Relaxed surfaces of SrCaSeS (R3m)

Miller indices refer to the conventional cell with roughly a = 4.2 Å, c = 20.7 Å. A slab's termination, or an adsorbate's site, needn't be the most stable one. Unless it was free, the lattice is the bulk crystal's, which may come from another functional.

A (10-14) slab (5 Ca, 5 S, 5 Se and 5 Sr atoms), relaxed in r2SCAN+rVV10 with the first 4 atoms held:
20
Lattice="4.2125 0 0 0 8.4355 0 0 0 27.4269" pbc="T T F"
Se 0 0.15 13.661
Ca 2.106 2.227 13.684
S 0 4.219 13.766
Sr 2.106 6.35 13.751
Se 0 4.383 7.631
S 0 0.013 7.827
Sr 2.106 2.128 7.788
Ca 2.106 6.475 7.855
Ca 0 0.133 10.693
Sr 0 4.238 10.743
Se 2.106 6.478 10.717
S 2.106 2.117 10.766
Sr 0 0.026 16.726
Se 2.106 2.26 16.659
Ca 0 4.328 16.697
S 2.106 6.317 16.725
Ca 2.106 6.429 19.525
Sr 2.106 2.124 19.699
Se 0 4.371 19.713
S 0 8.408 19.69

A (11-20) slab (7 Ca, 7 S, 7 Se and 7 Sr atoms), relaxed in r2SCAN+rVV10:
28
Lattice="7.2962 0 0 2.4321 6.8918 0 0 0 28.0374" pbc="T T F"
Se 2.491 1.925 7.599
Sr 7.25 0.007 7.74
S 7.245 5.148 7.79
Ca 4.905 3.592 7.979
Sr 3.629 0.054 9.722
Ca 8.525 3.569 9.695
Se 6.119 1.85 9.804
S 3.622 5.204 9.778
Sr 7.292 0.004 11.939
Se 2.433 1.912 11.906
Ca 4.875 3.589 11.945
S 7.283 5.162 11.914
Sr 3.647 0.026 14.019
Se 6.081 1.895 14.019
Ca 8.503 3.587 14.019
S 3.653 5.157 14.019
Sr 7.292 0.004 16.099
Se 2.433 1.912 16.131
Ca 4.875 3.589 16.092
S 7.283 5.162 16.123
Se 6.119 1.85 18.233
Sr 3.629 0.054 18.316
Ca 8.525 3.569 18.342
S 3.622 5.204 18.259
Ca 4.905 3.592 20.059
S 7.245 5.148 20.248
Sr 7.25 0.007 20.297
Se 2.491 1.925 20.438

A (10-17) slab (14 Ca, 14 S, 14 Se and 14 Sr atoms), relaxed in r2SCAN+rVV10 with the first 26 atoms held:
56
Lattice="8.4249 0 0 -2.1062 10.9524 0 0 0 31.469" pbc="T T F"
Ca 2.106 1.31 12.291
Ca 6.319 1.31 12.291
Se 2.106 10.258 12.835
Se 6.319 10.258 12.835
Sr 0 8.131 13.529
Sr 4.212 8.131 13.529
S 2.106 6.085 14.124
S 6.319 6.085 14.124
Ca 0 4.146 14.587
Ca 4.212 4.146 14.587
Se 2.106 2.141 15.13
Se 6.319 2.141 15.13
Sr 0 0.014 15.825
Sr 4.212 0.014 15.825
S 0 8.92 16.419
S 4.212 8.92 16.419
Ca 2.106 6.981 16.882
Ca 6.319 6.981 16.882
Se 0 4.976 17.426
Se 4.212 4.976 17.426
Sr 2.106 2.849 18.12
Sr 6.319 2.849 18.12
S 0 0.803 18.715
S 4.212 0.803 18.715
Ca 0 9.816 19.178
Ca 4.212 9.816 19.178
Ca -0.003 6.022 7.901
Se 6.343 4.348 8.188
Se 2.085 4.358 8.186
Sr 4.206 2.386 8.928
Sr 0.01 2.312 8.991
S 2.12 0.324 9.558
S 6.305 0.368 9.561
Ca 2.159 9.503 10.121
Ca 6.264 9.498 10.123
Se -0.002 7.443 10.359
Se 4.214 7.48 10.541
Sr 2.156 5.284 11.138
Sr 6.268 5.279 11.137
S 4.21 3.226 11.811
S 0.002 3.25 11.831
Se 2.103 7.813 19.707
Se 6.321 7.84 19.74
Sr -0.063 5.679 20.471
Sr 4.274 5.683 20.473
S 6.314 3.54 20.943
S 2.11 3.618 21.162
Ca -0.054 1.637 21.35
Ca 4.271 1.629 21.354
Se 4.244 10.714 22.092
Se -0.03 10.77 22.095
Sr 2.094 8.673 22.632
Sr 6.323 8.502 22.74
S 0.1 6.64 23.257
S 4.106 6.649 23.256
Ca 2.108 5.021 23.534

A (21-34) slab (8 Ca, 8 S, 8 Se and 8 Sr atoms), relaxed in r2SCAN+rVV10 with the first 16 atoms held:
32
Lattice="7.3084 0 0 2.428 10.8775 0 0 0 24.7727" pbc="T T F"
Ca 3.784 1.602 10.375
Se 2.601 4.313 10.365
Sr 8.543 7.065 10.405
S 7.298 9.79 10.411
S 6.084 2.72 11.744
Ca 4.998 5.41 11.707
Se 3.815 8.121 11.697
Sr 2.449 10.873 11.737
Se 2.601 1.051 13.029
Ca 6.213 9.217 13.039
Sr 1.235 3.803 13.069
S 7.298 6.528 13.076
Ca 4.998 2.147 14.371
Se 3.815 4.858 14.361
Sr 2.449 7.61 14.401
S 8.512 10.335 14.408
Se 2.663 7.563 7.668
S 4.962 2.254 7.847
Sr 8.638 10.396 7.832
Ca 3.984 4.928 7.967
Se 1.399 0.495 9.017
Sr 7.307 3.252 9.118
S 6.11 5.998 9.186
Ca 4.895 8.605 9.16
Ca 6.284 5.986 15.561
Sr 1.302 0.578 15.711
S 7.324 3.292 15.664
Se 4.952 8.627 15.682
Ca 7.25 9.654 16.781
Sr 2.33 4.329 16.966
S 8.384 7.049 16.959
Se 3.788 1.549 17.075
